Relaxed surfaces of Bi2SO6 (C2/c)

Miller indices refer to the conventional cell with roughly a = 14.2 Å, b = 4.2 Å, c = 8.2 Å, beta = 106.8°. A slab's termination, or an adsorbate's site, needn't be the most stable one. Unless it was free, the lattice is the bulk crystal's, which may come from another functional.

A (31-1) slab (16 Bi, 48 O and 8 S atoms), relaxed in r2SCAN+rVV10 with the first 24 atoms held:
72
Lattice="9.164 0 0 -4.4695 8.2422 0 0 0 26.3036" pbc="T T F"
O -1.055 2.27 11.21
O -2.6 4.933 11.317
Bi 4.681 6.354 11.348
Bi 1.937 4 11.879
O 0.054 5.421 11.91
O -1.491 8.084 12.017
S -0.752 1.69 12.537
O 7.964 0.286 12.663
O 5.271 1.712 12.734
O 2.851 5.887 12.706
O 0.71 1.735 12.769
Bi 1.082 7.434 12.921
Bi -1.704 5.033 13.383
O 3.137 2.489 13.535
O 7.74 2.513 13.569
O 5.046 3.939 13.64
O -3.473 6.58 13.598
S 4.599 2.534 13.766
O 0.869 4.383 14.287
Bi 1.91 0.224 14.425
O -0.676 7.046 14.394
Bi 3.861 6.112 14.955
O 1.977 7.533 14.986
O 4.901 1.954 15.093
O 5.051 5.9 6.847
O -1.684 6.191 7.279
Bi 3.453 0.877 7.551
S -3.082 6.516 7.647
O -3.175 8.029 7.594
O 1.924 2.351 7.684
O 6.02 0.145 8.04
O 4.405 2.675 8.403
Bi 2.863 4.248 8.413
Bi 0.029 1.946 8.891
O -1.732 3.398 8.984
O -3.242 6.076 9.091
S 2.004 7.816 9.313
O 3.488 7.776 9.389
O 1.509 6.436 9.518
O -1.084 8.142 9.619
O 1.005 3.754 9.676
Bi -0.949 5.315 9.787
Bi 5.69 2.874 10.218
O 5.97 0.434 10.434
O 1.208 0.477 10.48
O 3.723 4.53 10.452
S 2.659 0.567 10.769
O 3.085 1.96 10.793
O 0.762 2.264 15.511
S 1.188 3.658 15.534
O 2.639 3.747 15.824
O 7.041 3.79 15.87
O 4.819 7.937 15.851
Bi 7.321 1.351 16.086
Bi 0.326 7.152 16.517
O 2.842 0.47 16.628
O 0.461 4.325 16.684
O -2.132 6.031 16.786
O 5.053 4.69 16.915
S 6.537 4.65 16.991
O 2.619 6.391 17.212
O 5.579 0.826 17.32
Bi 3.818 2.279 17.413
O -0.559 1.55 17.9
Bi -3.486 8.219 17.89
O -2.173 4.079 18.264
O 1.923 1.873 18.619
O 2.552 4.438 18.709
S 2.459 5.95 18.657
Bi 0.394 3.348 18.753
O 1.061 6.276 19.025
O 3.49 6.567 19.456

A (001) slab (8 Bi, 24 O and 4 S atoms), relaxed in r2SCAN+rVV10:
36
Lattice="4.1983 0 0 -2.0992 7.0933 0 0 0 28.7661" pbc="T T F"
O 1.268 2.266 7.261
Bi -0.044 4.344 7.473
O 2.074 5.155 7.793
O 2.598 0.415 8.094
S 2.004 1.713 8.423
O 3.055 2.721 8.802
O 0.044 4.974 9.52
O 1.118 1.567 9.597
Bi 2.067 6.041 9.76
Bi 0.039 3.253 11.165
O 3.172 0.904 11.288
O 2.021 4.35 11.368
O -0.546 6.462 12.163
S 2.319 0.599 12.455
O 1.447 1.765 12.74
O -0.114 3.833 13.438
O 3.179 0.372 13.638
Bi 2.136 4.907 13.691
Bi -0.037 2.186 15.075
O -1.08 6.721 15.128
O 2.213 3.26 15.328
O 0.652 5.328 16.026
S -0.22 6.494 16.312
O 2.645 0.631 16.603
O 0.078 2.744 17.398
O -1.072 6.189 17.478
Bi 2.06 3.84 17.601
Bi 0.032 1.052 19.006
O 2.055 2.119 19.246
O 0.981 5.526 19.169
O -0.956 4.373 19.965
S 0.096 5.38 20.344
O -0.499 6.678 20.672
O 0.026 1.938 20.973
Bi 2.143 2.75 21.293
O 0.831 4.827 21.505

A (20-1) slab (8 Bi, 24 O and 4 S atoms), relaxed in r2SCAN+rVV10:
36
Lattice="4.1983 0 0 2.0992 9.138 0 0 0 25.3107" pbc="T T F"
O 2.792 0.445 7.196
O 1.397 2.42 7.387
O 1.988 5.372 7.692
S 2.16 1.394 8.116
Bi 4.305 4.439 8.201
Bi 2.067 7.489 8.179
O 4.214 6.743 8.904
O 1.296 0.578 9.04
O 3.16 2.084 8.986
O 1.003 3.444 10.132
O 2.837 4.995 10.366
O 1.972 7.947 10.388
Bi 4.194 1.052 11.08
S 1.889 4.159 11.113
Bi 4.156 7.206 11.162
O 2.032 0.234 11.821
O 2.551 3.139 11.946
O 5.233 5.004 11.961
O 3.164 5.889 13.35
O 5.845 7.754 13.365
O 4.266 1.521 13.49
Bi 4.241 3.687 14.149
Bi 2.104 0.703 14.231
S 2.309 6.734 14.198
O 2.226 2.946 14.923
O 1.361 5.898 14.945
O 3.195 7.45 15.179
O 0.803 1.177 16.271
O 5.237 8.809 16.325
O 4.183 4.15 16.406
Bi 2.132 3.404 17.132
Bi 4.092 6.455 17.109
S 4.138 0.361 17.195
O 2.21 5.521 17.619
O 2.802 8.474 17.924
O 3.505 1.31 18.114

A (110) slab (12 Bi, 36 O and 6 S atoms), relaxed in r2SCAN+rVV10:
54
Lattice="7.3973 0 0 -2.2416 7.8313 0 0 0 25.1939" pbc="T T F"
Bi 4.321 1.208 7.448
Bi 3.215 5.204 7.408
O 1.987 1.435 7.521
O 1.382 3.769 7.509
O 0.96 6.608 7.736
O 4.473 3.397 7.801
O 3.557 7.407 7.81
O -1.378 5.97 8.203
S 1.328 2.513 8.32
O -0.077 2.149 8.568
S -0.068 6.32 8.773
O 3.577 5.295 9.505
O 4.739 1.348 9.558
O 2.081 2.708 9.575
O 0.379 5.191 9.617
O -0.24 7.526 9.624
Bi 5.268 3.677 9.845
Bi 4.262 7.54 9.837
Bi 3.24 0.909 11.298
Bi 2.071 4.847 11.325
O 2.65 7.117 11.44
O 0.717 1.077 11.604
O 3.829 3.215 11.576
O 0.021 3.379 11.591
O 5.381 5.76 11.594
S 0.115 2.155 12.413
O 0.212 6.426 12.401
O 6.135 1.746 12.793
S -1.166 6.018 12.781
O 0.966 2.412 13.599
O -1.072 4.793 13.602
O 2.518 4.957 13.618
O -1.767 7.095 13.589
O 3.698 1.055 13.754
Bi 4.277 3.325 13.869
Bi 3.107 7.263 13.896
Bi 1.079 4.495 15.349
Bi 2.085 0.633 15.357
O 6.588 0.646 15.57
O 5.968 2.981 15.577
O 4.266 5.464 15.618
O 1.608 6.824 15.636
O 2.77 2.877 15.689
S 6.415 1.853 16.421
O -0.973 6.023 16.626
S 5.019 5.66 16.874
O 0.327 2.202 16.991
O 2.79 0.765 17.384
O 1.874 4.775 17.393
O 5.387 1.564 17.458
O 4.965 4.404 17.684
O 4.36 6.737 17.673
Bi 2.026 6.965 17.746
Bi 3.132 2.968 17.785

A (310) slab (16 Bi, 48 O and 8 S atoms), relaxed in r2SCAN+rVV10:
72
Lattice="8.1458 0 0 2.0356 9.2644 0 0 0 26.2612" pbc="T T F"
O 8.214 8.867 7.424
O 6.027 2.81 7.735
O 2.88 6.946 7.695
O 5.276 7.157 7.725
O 3.909 9.127 8.036
O 2.103 2.596 8.148
S 4.025 7.661 8.286
Bi 8.386 1.626 8.513
Bi 4.315 1.819 8.546
Bi 6.201 4.802 8.533
O 8.196 6.612 8.468
Bi 2.017 4.789 8.61
S 8.195 8.085 8.645
O 4.109 4.009 9.323
O 8.149 3.87 9.382
O 9.422 8.447 9.448
O 7.012 8.475 9.461
O 4.024 7.412 9.784
O 6.061 1.854 10.275
O 0.838 0.95 10.59
O 3.255 0.847 10.694
O 2.051 5.502 10.739
O 6.137 5.306 10.779
S 2.057 1.407 11.344
O 2.093 2.873 11.311
Bi 2.056 7.619 11.482
Bi 4.118 4.612 11.619
Bi 8.141 4.568 11.613
Bi 6.139 7.67 11.576
S 6.083 1.611 11.744
O 6.101 0.171 12.078
O 8.162 6.766 12.11
O 7.299 2.235 12.297
O 4.89 2.23 12.351
O 4.081 6.716 12.444
O 1.943 0.851 12.707
O 6.202 4.857 13.554
O 6.1 8.256 13.818
O 3.256 3.477 13.91
O 0.847 3.473 13.964
O 2.045 5.537 14.183
O 2.02 8.206 14.151
S 2.062 4.097 14.517
Bi 4.028 1.095 14.642
Bi 8.15 1.139 14.648
Bi 4.042 7.302 14.685
Bi 8.125 7.353 14.779
S 6.089 4.3 14.917
O 6.053 2.835 14.95
O 6.095 0.206 15.522
O 2.009 0.401 15.483
O 4.891 4.861 15.568
O 7.308 4.758 15.672
O 2.085 3.854 15.986
O 6.157 7.56 16.477
O 3.169 6.497 16.801
O 8.905 6.525 16.813
O 4.037 1.699 16.938
O 8.142 1.838 16.879
S 1.986 6.887 17.616
Bi 1.945 0.905 17.728
Bi 6.128 0.919 17.652
Bi 3.83 3.888 17.716
Bi 7.906 4.082 17.748
O 1.986 8.36 17.793
S 6.157 7.311 17.975
O 6.043 3.112 18.113
O 6.273 5.845 18.225
O 2.119 2.898 18.526
O 4.906 7.815 18.537
O 7.302 8.026 18.566
O 1.967 6.105 18.837

A (31-1) slab (16 Bi, 48 O and 8 S atoms), relaxed in r2SCAN+rVV10 with the first 30 atoms held:
72
Lattice="9.164 0 0 -4.4695 8.2422 0 0 0 27.5725" pbc="T T F"
S -0.752 1.69 11.633
O 7.964 0.286 11.76
O 5.271 1.712 11.831
O 2.851 5.887 11.802
O 0.71 1.735 11.865
Bi 1.082 7.434 12.017
Bi -1.704 5.033 12.479
O 3.137 2.489 12.631
O 7.74 2.513 12.665
O 5.046 3.939 12.736
O -3.473 6.58 12.694
S 4.599 2.534 12.863
O 0.869 4.383 13.383
Bi 1.91 0.224 13.521
O -0.676 7.046 13.49
Bi 3.861 6.112 14.051
O 1.977 7.533 14.083
O 4.901 1.954 14.189
S 1.172 3.803 14.71
O 0.724 2.398 14.836
O -1.97 3.824 14.907
O 2.634 3.848 14.941
O 4.774 7.999 14.879
Bi 7.475 1.304 15.093
Bi 0.219 7.145 15.556
O 0.499 4.625 15.742
O 5.06 4.601 15.708
O 2.92 0.45 15.77
O -2.194 6.051 15.813
S 6.522 4.646 15.939
O 1.043 7.091 7.554
O 7.064 0.72 7.781
Bi -0.246 2.249 7.968
O -1.869 3.618 8.108
O -1.618 8.083 8.313
S 1.933 7.799 8.453
O 0.736 3.93 8.892
O 2.978 6.845 8.933
Bi -0.803 5.498 9.01
O 0.817 0.632 9.343
S 2.329 0.515 9.486
O 5.673 0.098 9.634
O 2.877 1.896 9.601
Bi 5.679 2.988 9.555
O 3.992 4.368 9.863
O -1.121 2.247 10.299
O -2.554 4.795 10.411
Bi 4.563 6.383 10.518
O -1.876 7.976 10.724
Bi 2.04 3.881 10.801
O 0.014 5.547 11.044
O 5.756 0.789 16.528
Bi 3.731 2.456 16.771
O 3.177 6.603 16.849
Bi -3.263 8.196 17.054
O 8.324 1.542 17.162
O 6.891 4.09 17.273
O 1.778 1.969 17.709
O 0.097 6.239 17.938
Bi 0.091 3.349 18.017
O 2.893 4.441 17.972
S 3.442 5.822 18.086
O 4.953 5.705 18.229
Bi 6.573 0.838 18.563
O -1.677 7.734 18.64
O 5.034 2.407 18.68
S -0.632 6.78 19.12
O 2.919 6.496 19.26
O 7.639 2.719 19.465
Bi 6.016 4.088 19.605
O -1.294 5.617 19.792
O 0.258 7.488 20.019

A (110) slab (12 Bi, 36 O and 6 S atoms), relaxed in r2SCAN+rVV10 with the first 24 atoms held:
54
Lattice="7.3973 0 0 -2.2416 7.8313 0 0 0 28.3819" pbc="T T F"
O 2.558 2.866 11.29
S 6.301 1.804 11.984
O -0.953 5.997 11.967
O 4.917 1.493 12.404
S 5.061 5.686 12.387
O -0.177 1.983 13.129
O 1.407 4.625 13.081
O 5.06 4.437 13.183
O 4.572 6.795 13.238
O 2.469 0.693 13.276
Bi 2.999 2.981 13.497
Bi 1.865 6.893 13.541
Bi 0.908 0.256 14.841
Bi -0.226 4.168 14.885
O 5.599 0.355 15.144
O 0.304 6.457 15.106
O 5.11 2.712 15.199
O 1.366 2.525 15.301
O 2.95 5.167 15.253
S 5.11 1.463 15.995
O 5.253 5.656 15.978
O 3.726 1.152 16.415
S 3.869 5.345 16.398
O 0.215 4.284 17.092
O -1.347 6.116 6.912
O 0.82 6.634 7.878
S -0.639 6.281 8.14
O -0.676 5.05 8.988
O -1.223 7.4 8.96
Bi 2.576 7.042 9.148
O 2.462 4.777 9.269
O 3.655 1.193 9.463
Bi 4.043 3.373 9.762
Bi 2.049 0.535 10.807
Bi 0.852 4.53 10.827
O 1.405 6.749 10.933
O 6.784 0.746 11.08
O 6.218 3.071 11.191
O 4.161 5.504 11.23
O 6.009 1.645 17.152
O 3.952 4.078 17.191
O 3.387 6.403 17.302
O 1.368 0.4 17.449
Bi 1.921 2.619 17.555
Bi 0.724 6.614 17.575
Bi 6.127 3.776 18.62
O -0.882 5.956 18.919
O 0.311 2.372 19.113
Bi 0.197 0.107 19.234
O 3.449 2.099 19.394
O 1.754 7.581 19.422
S 3.412 0.869 20.242
O 1.953 0.515 20.504
O 4.12 1.034 21.47

A (10-1) slab (20 Bi, 60 O and 10 S atoms), relaxed in r2SCAN+rVV10 with the first 34 atoms held:
90
Lattice="4.1983 0 0 0 14.1874 0 0 0 32.6519" pbc="T T F"
O 2.708 0.601 12.856
O 3.59 7.694 12.856
O 1.997 5.558 13.396
O 0.102 12.652 13.396
O 1.026 2.189 13.548
O 1.073 9.283 13.548
Bi 0.023 4.519 13.718
Bi 2.076 11.613 13.718
Bi 4.175 0.159 15.033
Bi 2.122 7.253 15.033
O 3.172 2.49 15.203
O 3.125 9.583 15.203
O 4.096 6.214 15.355
O 2.201 13.308 15.355
O 1.491 4.078 15.895
O 0.608 11.172 15.895
S 2.31 2.924 16.326
S 3.987 10.018 16.326
O 1.491 1.77 16.757
O 0.608 8.864 16.757
O 2.201 6.728 17.297
O 4.096 13.821 17.297
O 3.172 3.359 17.449
O 3.125 10.452 17.449
Bi 4.175 5.689 17.619
Bi 2.122 12.783 17.619
Bi 0.023 1.329 18.934
Bi 2.076 8.423 18.934
O 1.026 3.659 19.104
O 1.073 10.753 19.104
O 1.997 0.29 19.256
O 0.102 7.384 19.256
O 2.708 5.248 19.796
O 3.59 12.342 19.796
O 2.919 0.033 7.238
O 3.378 7.126 7.238
Bi 2.022 5.073 7.485
Bi 0.077 12.167 7.485
O 4.069 4.239 7.793
O 2.228 11.333 7.793
O 1.503 1.873 7.973
O 0.597 8.967 7.973
S 2.182 0.641 8.373
S 4.115 7.735 8.373
O 0.908 6.691 8.847
O 1.192 13.785 8.847
O 3.088 0.908 9.509
O 2.099 4.412 9.527
O 3.209 8.002 9.509
O 0 11.506 9.527
Bi 4.157 3.334 9.754
Bi 2.141 10.428 9.754
Bi 2.073 6.126 11.163
Bi 0.026 13.22 11.163
O 1.03 1.31 11.301
O 1.069 8.404 11.301
O 0.085 5.063 11.427
O 2.014 12.156 11.427
O 2.698 2.91 11.993
O 3.6 10.004 11.993
S 1.887 1.757 12.423
S 0.213 8.851 12.423
S 1.887 4.091 20.229
S 0.213 11.185 20.229
O 2.698 2.938 20.659
O 3.6 10.032 20.659
O 0.085 0.786 21.225
O 2.014 7.88 21.225
O 1.03 4.538 21.351
O 1.069 11.632 21.351
Bi 0.026 6.816 21.489
Bi 2.073 13.91 21.489
Bi 4.157 2.514 22.898
Bi 2.141 9.608 22.898
O 2.099 1.436 23.125
O 3.088 4.94 23.143
O 0 8.53 23.125
O 3.209 12.034 23.143
O 1.192 6.251 23.805
O 0.908 13.345 23.805
S 2.182 5.208 24.279
S 4.115 12.301 24.279
O 1.503 3.976 24.679
O 0.597 11.069 24.679
O 4.069 1.609 24.859
O 2.228 8.703 24.859
Bi 2.022 0.775 25.167
Bi 0.077 7.869 25.167
O 2.919 5.816 25.414
O 3.378 12.91 25.414

A (112) slab (16 Bi, 48 O and 8 S atoms), relaxed in r2SCAN+rVV10:
72
Lattice="7.3973 0 0 0.1411 11.6977 0 0 0 24.8574" pbc="T T F"
O 1.69 5.317 6.942
O 0.556 1.026 7.463
Bi 6.458 3.068 7.782
Bi 6.487 8.862 7.844
O 1.026 10.359 7.882
O 1.189 7.428 8.113
S 1.248 5.931 8.171
S 1.077 0.039 8.424
O 7.225 5.467 8.446
O 5.016 10.257 8.467
O 5.094 1.676 8.612
O 2.5 0.243 8.732
O 4.943 4.263 8.698
O 5.027 7.522 8.679
O 2.141 5.55 9.303
Bi 3.346 2.919 9.416
Bi 3.37 8.877 9.409
O 0.425 2.898 9.502
O 0.333 0.141 9.721
Bi 5.353 0.033 10.09
Bi 5.422 5.884 10.103
O 6.777 9.275 10.064
O 0.154 7.154 10.853
S 0.057 3.101 10.961
O 3.692 1.455 11.106
O 3.742 7.42 11.098
O 3.912 10.176 11.116
O 6.155 2.479 11.193
O 3.723 4.272 11.16
O 7.4 4.55 11.203
S 7.492 8.586 11.187
O 1.455 9.123 11.319
O 1.141 2.512 11.752
Bi 2.192 5.815 11.909
Bi 2.284 11.688 11.931
O 6.734 8.818 12.418
O 7.152 11.579 12.439
Bi 4.155 2.883 12.949
Bi 4.204 8.709 12.927
O 5.206 6.187 13.105
O 5.033 11.273 13.538
S 6.253 0.113 13.67
O 6.344 4.148 13.654
O 2.624 4.427 13.698
O 0.192 6.22 13.665
O 2.576 10.221 13.742
O 2.605 1.278 13.759
O 2.655 7.244 13.752
S 6.29 5.597 13.897
O 6.193 1.544 14.004
Bi 0.925 2.815 14.754
Bi 0.994 8.666 14.767
O 7.108 11.121 14.793
O 6.014 8.558 15.137
Bi 3.001 5.78 15.441
O 5.922 5.8 15.356
Bi 3.118 11.52 15.448
O 4.206 3.148 15.554
O 3.847 8.455 16.125
O 1.32 1.177 16.179
O 1.404 4.436 16.159
O 1.253 7.023 16.245
O 6.52 3.232 16.411
S 5.27 8.66 16.434
O 1.472 10.139 16.39
O 5.158 1.27 16.745
S 5.1 2.767 16.687
O 5.462 10.037 16.975
Bi 7.398 11.535 17.014
Bi 7.287 5.631 17.075
O 5.791 7.673 17.395
O 4.657 3.382 17.916

A (51-1) slab (20 Bi, 60 O and 10 S atoms), relaxed in r2SCAN+rVV10:
90
Lattice="9.164 0 0 -2.5461 10.8018 0 0 0 27.6622" pbc="T T F"
O 3.704 10.687 7.261
O 3.859 4.382 8.644
S 3.944 10.124 8.558
Bi 4.683 6.44 8.727
Bi 5.519 3.043 8.782
O 3.316 8.77 8.751
O 5.413 9.904 8.795
O 0.765 10.229 8.9
O 3.073 1.829 9.09
O 6.362 5.028 9.081
O 0.16 5.829 9.438
O 1.178 0.369 9.498
O 5.969 0.235 9.629
S 2.636 0.525 9.62
O 7.982 2.736 9.729
Bi 1.121 7.981 9.665
Bi 1.87 4.369 9.817
O 2.898 6.346 10.09
O 5.581 7.345 10.515
Bi 7.657 5.807 10.781
Bi 6.491 9.534 10.804
O 5.27 2.629 10.941
O -0.728 8.028 10.985
O 3.014 0.414 11.082
S 8.382 2.338 11.083
O 0.687 2.452 11.232
O 7.992 0.945 11.43
O 3.107 3.444 11.634
O 5.016 4.928 11.63
O 2.034 8.662 11.58
S 4.559 3.576 11.898
O 0.839 5.257 11.94
Bi 5.529 0.039 12.01
O 7.728 3.246 12.061
Bi 3.863 7.283 12.077
O 4.68 9.377 12.27
O -1.568 10.242 12.989
Bi 1.978 1.398 13.218
Bi 0.142 8.737 13.153
O 4.843 3.088 13.251
S 1.18 5.21 13.394
O 2.647 5.345 13.518
O 7.185 5.269 13.608
O 6.917 7.671 13.635
O 1.154 10.772 13.645
O 6.539 0.832 14.017
O 0.776 3.933 14.027
O 0.508 6.335 14.054
O 5.047 6.259 14.144
S 6.514 6.394 14.268
O 2.85 8.516 14.411
Bi 5.716 10.206 14.444
Bi 7.552 2.867 14.509
O 0.098 1.361 14.673
O 3.014 2.227 15.392
Bi 3.831 4.321 15.585
O -0.034 8.358 15.601
Bi 4.71 0.763 15.652
O 6.855 6.347 15.723
S 3.134 8.028 15.764
O 2.677 6.676 16.032
O 4.586 8.16 16.028
O 5.659 2.942 16.082
O -0.298 10.659 16.232
O -2.157 9.152 16.43
O 7.225 0.388 16.58
S -0.688 9.266 16.579
O -0.743 3.576 16.677
O 2.424 8.975 16.721
Bi 1.203 2.07 16.858
Bi 0.037 5.797 16.881
O 2.113 4.259 17.147
O 4.796 5.258 17.572
Bi 5.824 7.235 17.845
O -0.288 8.868 17.933
S 7.603 0.277 18.042
O 4.271 0.568 18.034
Bi 6.572 3.623 17.997
O -0.102 0.433 18.164
O 7.533 5.775 18.224
O 1.331 6.576 18.581
O 4.621 9.775 18.572
O 6.928 1.375 18.762
O 2.281 1.7 18.867
O 4.378 2.834 18.911
Bi 3.011 5.164 18.935
Bi 2.175 8.561 18.88
O 3.835 7.222 19.018
S 3.749 1.48 19.104
O 3.989 0.917 20.401

A (51-2) slab (20 Bi, 60 O and 10 S atoms), relaxed in r2SCAN+rVV10:
90
Lattice="9.376 0 0 3.4285 11.1849 0 0 0 27.8736" pbc="T T F"
O 11.054 8.444 7.386
O 3.466 9.707 8.444
S 11.933 8.532 8.517
O 3.446 7.338 8.703
Bi 8.459 9.662 9.347
O 6.764 0.211 9.39
Bi 6.498 3.956 9.409
O 10.255 5.968 9.357
O 4.594 3.091 9.584
O 5.466 5.77 9.739
O 3.892 0.216 9.811
Bi 3.265 5.301 9.818
O 11.096 8.657 9.777
O 6.399 8.957 9.775
Bi 5.036 10.672 9.964
O 8.199 7.037 10.07
O 8.058 2.071 10.193
S 9.248 6.038 10.416
O 8.594 4.699 10.54
S 7.433 0.776 10.57
O 11.93 11.093 11.116
Bi 5.911 7.394 11.203
Bi 4.156 1.788 11.282
O 9.202 9.49 11.441
O 3.516 6.571 11.59
O 4.502 9.32 11.626
O 6.445 0.999 11.659
O 1.851 1.064 11.741
O 6.048 3.768 11.651
O 2.611 3.93 11.679
O 9.892 6.375 11.71
Bi 11.773 8.616 12.028
Bi 10.023 2.93 12.116
O 7.316 10.526 12.533
O 7.232 5.578 12.714
S 8.35 9.51 12.704
O 7.749 8.173 12.84
S 6.62 4.259 12.95
O 7.643 3.324 13.452
Bi 3.087 5.275 13.453
Bi 4.891 10.858 13.62
O 9.265 9.76 13.823
O 5.507 4.368 13.894
O 10.311 4.41 13.892
O 12.186 10.066 13.89
O 5.116 1.646 13.98
O 9.689 1.604 13.981
O 11.242 7.134 13.984
O 4.788 7.439 14.051
Bi 9.162 6.341 14.254
Bi 7.537 0.74 14.421
O 2.981 2.69 14.421
S 4.004 1.755 14.923
O 6.304 9.026 15.034
O 3.391 0.436 15.16
S 5.702 7.69 15.169
O 6.736 6.673 15.341
Bi 9.977 3.084 15.757
Bi 11.656 8.583 15.846
O 8.773 4.95 16.132
O 8.013 2.084 16.195
O 4.576 2.246 16.222
O 4.179 5.015 16.214
O 9.551 7.879 16.248
O 4.161 10.824 16.163
O 10.536 10.628 16.283
O 4.85 7.709 16.432
Bi 6.467 4.226 16.591
Bi 8.142 9.805 16.671
O 2.122 6.107 16.758
O 2.03 1.315 17.334
S 3.191 5.238 17.304
S 4.804 11.161 17.458
O 2.565 3.943 17.681
O 5.853 10.162 17.804
Bi 9.017 6.528 17.909
O 5.158 0.245 18.135
Bi 7.359 0.714 18.056
O 6.732 5.798 18.062
O 7.653 8.242 18.099
O 2.956 8.542 18.097
O 6.03 2.923 18.29
O 0.369 0.046 18.517
Bi 4.125 2.058 18.465
O 3.86 5.803 18.484
Bi 5.593 7.537 18.527
O 10.606 9.861 19.171
O 10.586 7.492 19.429
S 11.495 8.668 19.356
O 2.998 8.755 20.488

A (311) slab (16 Bi, 48 O and 8 S atoms), relaxed in r2SCAN+rVV10:
72
Lattice="9.164 0 0 -1.0756 9.4242 0 0 0 26.3067" pbc="T T F"
O 7.072 8.349 7.391
O 5.579 6.47 7.945
O 7.928 6.128 8.033
Bi 6.053 4.258 8.108
O 4.091 3.637 8.188
S 6.906 7.204 8.231
Bi -0.031 1.772 9.127
O 0.647 7.84 9.071
O 1.505 3.171 9.324
O 2.522 0.658 9.381
Bi 0.732 5.324 9.421
O 3.032 8.222 9.364
O 8.137 3.624 9.573
O 6.849 7.557 9.679
S 1.678 8.666 9.727
O 6.708 1.065 9.8
Bi 3.489 3.102 10.116
O 5.671 4.642 10.16
O 2.716 5.21 10.725
Bi 4.518 6.7 10.711
S 6.266 0.825 11.182
O 0.217 1.067 11.186
O 1.474 8.429 11.21
O 4.801 0.857 11.294
O -0.179 5.8 11.332
Bi 7.239 4.255 11.662
O 5.635 8.916 11.701
Bi 7.969 7.8 11.955
O 6.866 1.847 12.078
O 2.356 1.627 12.205
O 0.56 3.233 12.2
O 6.306 6.368 12.237
S 0.911 1.82 12.327
O 4.876 3.995 12.746
O 3.541 7.046 12.737
Bi 1.776 5.574 13.028
Bi 2.465 9.022 13.278
O 0.442 1.176 13.56
O 0.701 7.55 13.57
S 4.406 3.352 13.979
O 4.758 1.939 14.107
O 2.961 3.545 14.102
O 7.099 8.228 14.069
O 7.615 3.325 14.228
Bi 5.437 6.796 14.352
Bi 7.242 0.917 14.645
O 7.771 5.68 14.606
O 0.516 4.315 15.012
O 4.421 8.796 14.975
O 5.101 4.104 15.121
S 8.215 4.347 15.124
O 2.767 6.167 15.097
Bi -0.276 7.896 15.596
O 1.526 9.386 15.581
O 8.81 0.53 16.147
Bi 1.829 2.07 16.191
O 7.774 4.107 16.507
S 2.564 5.93 16.579
O 6.556 7.039 16.627
O 6.344 1.548 16.733
O 2.795 4.514 16.925
O 1.21 6.374 16.943
Bi 3.51 9.272 16.886
O 3.812 2 16.982
Bi 5.348 3.4 17.18
O 3.595 6.756 17.235
O 1.226 1.534 18.118
S 6.499 7.392 18.076
Bi 8.428 0.914 18.198
O 5.478 8.468 18.274
O 7.827 8.126 18.362
O 6.333 6.247 18.916

A (11-2) slab (16 Bi, 48 O and 8 S atoms), relaxed in r2SCAN+rVV10:
72
Lattice="7.3973 0 0 2.773 10.7458 0 0 0 26.0315" pbc="T T F"
O 4.57 6.362 7.068
O 5.694 0.574 7.445
O 3.081 9.935 7.516
O 2.602 1.622 7.589
O 1.676 4.482 7.56
O 5.722 4.31 7.847
O 8.299 8.992 8.036
S 9.199 10.204 8.119
S 5.163 5.611 8.173
Bi 2.127 6.318 8.305
Bi 1.036 2.722 8.387
Bi 6.023 9.011 8.722
Bi 4.264 1.977 8.767
O 6.193 6.456 8.864
O 3.991 5.386 9.159
O 9.359 10.589 9.566
O 3.647 0.118 9.888
O 4.025 8.449 9.885
O 2.499 2.808 10.089
O 8.852 5.789 10.262
O 7.099 8.355 10.399
O 5.148 1.91 11.248
O 7.46 2.732 11.174
O 5.62 4.258 11.292
S 3.909 8.172 11.348
Bi 7.124 6.455 11.541
Bi 7.991 10.013 11.486
Bi 2.007 1.131 11.613
Bi 2.939 4.738 11.57
O 4.391 6.796 11.625
S 6.104 2.936 11.728
O 2.493 8.265 11.75
O 4.754 9.136 12.077
O 7.311 0.255 12.826
O 3.603 0.32 13.048
O 2.462 2.773 12.983
O 8.783 5.609 12.957
O 7.453 8.23 13.074
O 6.152 2.838 13.206
O 4.084 4.703 13.955
S 7.358 0.157 14.304
O 6.345 5.574 14.281
Bi 4.058 1.962 14.419
O 4.447 7.043 14.407
Bi 8.244 3.826 14.546
Bi 9.111 7.384 14.491
Bi 5.899 9.101 14.462
S 4.929 5.667 14.683
O 3.218 9.581 14.739
O 0.917 1.184 14.783
O 6.003 0.361 14.857
O 1.739 5.484 15.632
O 7.383 8.05 15.77
O 3.566 0.285 15.943
O 2.418 2.976 16.143
O 4.813 5.39 16.147
O 6.876 3.251 16.465
O 4.846 8.453 16.872
O 2.645 7.383 17.167
Bi 1.801 1.116 17.265
Bi 2.815 4.828 17.309
Bi 5.029 0.371 17.644
Bi 6.711 7.521 17.727
S 7.036 3.635 17.913
S 3.675 8.228 17.859
O 7.936 4.847 17.995
O 3.116 9.529 18.184
O 3.463 1.471 18.442
O 5.757 3.905 18.516
O 7.161 9.357 18.472
O 7.768 2.519 18.586
O 4.268 7.477 18.963
